Relaxed point defects in CuRhO2 (R-3m)

Each is one defect in a periodic cell, named by the atoms that it adds and removes. Nearby atoms may have rearranged, and its site needn't be the most stable one. Unless it was free, the lattice is the bulk crystal's, which may come from another functional.

One interstitial H atom (Cu18HO36Rh18, charge +1), loosely relaxed in r2SCAN:
73
Lattice="-3.0855 -7.1256 5.6746 -7.7137 -0.8907 -5.6746 0 -8.907 -5.6746" pbc="T T T"
O -8.052 -9.602 -9.773
Rh -6.182 -10.682 -8.463
Rh -7.721 -7.982 -8.489
O -7.735 -11.57 -7.489
O -6.186 -8.895 -7.489
O -3.09 -8.91 -7.493
O -7.686 -6.242 -7.464
Cu -9.25 -14.253 -5.67
Cu -7.74 -11.576 -5.659
Cu -4.665 -11.546 -5.661
Cu -9.231 -8.932 -5.677
Cu -6.168 -8.904 -5.655
Cu -3.178 -8.908 -5.672
Cu -4.607 -6.252 -5.655
Cu -6.183 -3.518 -5.662
Cu -7.683 -6.221 -5.645
H -1.112 -8.289 -4.571
O -9.223 -8.926 -3.86
O -6.162 -14.262 -3.826
O -9.255 -14.247 -3.837
O -7.705 -11.586 -3.832
O -4.62 -11.579 -3.833
O -1.538 -11.586 -3.845
O -6.148 -8.911 -3.824
O -3.091 -8.904 -3.842
O -7.679 -6.217 -3.829
O -4.623 -6.225 -3.826
O -1.548 -6.227 -3.839
O -3.072 -3.568 -3.827
O -6.182 -3.549 -3.828
Rh -9.236 -7.135 -2.864
Rh -7.712 -15.14 -2.825
Rh -9.24 -12.474 -2.816
Rh -6.161 -12.477 -2.824
Rh -3.078 -12.488 -2.833
Rh -7.697 -9.805 -2.825
Rh -4.62 -9.808 -2.808
Rh -1.574 -9.815 -2.816
Rh -6.158 -7.123 -2.816
Rh -3.092 -7.121 -2.816
Rh -7.713 -4.452 -2.821
Rh -1.534 -4.456 -2.81
Rh -4.632 -4.445 -2.826
Rh -3.085 -1.781 -2.829
O -7.697 -13.367 -1.808
O -4.618 -13.368 -1.819
O -9.247 -10.684 -1.82
O -6.158 -10.701 -1.806
O -3.063 -10.723 -1.798
O -7.709 -8.022 -1.821
O -4.62 -8.021 -1.807
O -1.547 -8.019 -1.823
O -9.253 -5.364 -1.826
O -6.169 -5.336 -1.808
O -3.093 -5.339 -1.814
O -4.652 -2.653 -1.822
O -1.527 -2.665 -1.825
Cu -10.383 -8.221 -0.108
Cu -4.65 -13.283 0.004
Cu -3.065 -10.752 0.024
Cu -6.134 -10.714 0.02
Cu -7.757 -8.03 0.014
Cu -4.625 -8.008 0.015
Cu -6.168 -5.337 0.02
Cu -3.093 -5.346 0.008
Cu -1.507 -2.692 0.002
O -3.076 -10.727 1.845
O -7.728 -8.015 1.846
O -4.631 -8.027 1.835
O -3.083 -5.353 1.826
Rh -3.066 -8.922 2.812
Rh -4.614 -6.249 2.846
O -3.029 -7.159 3.786
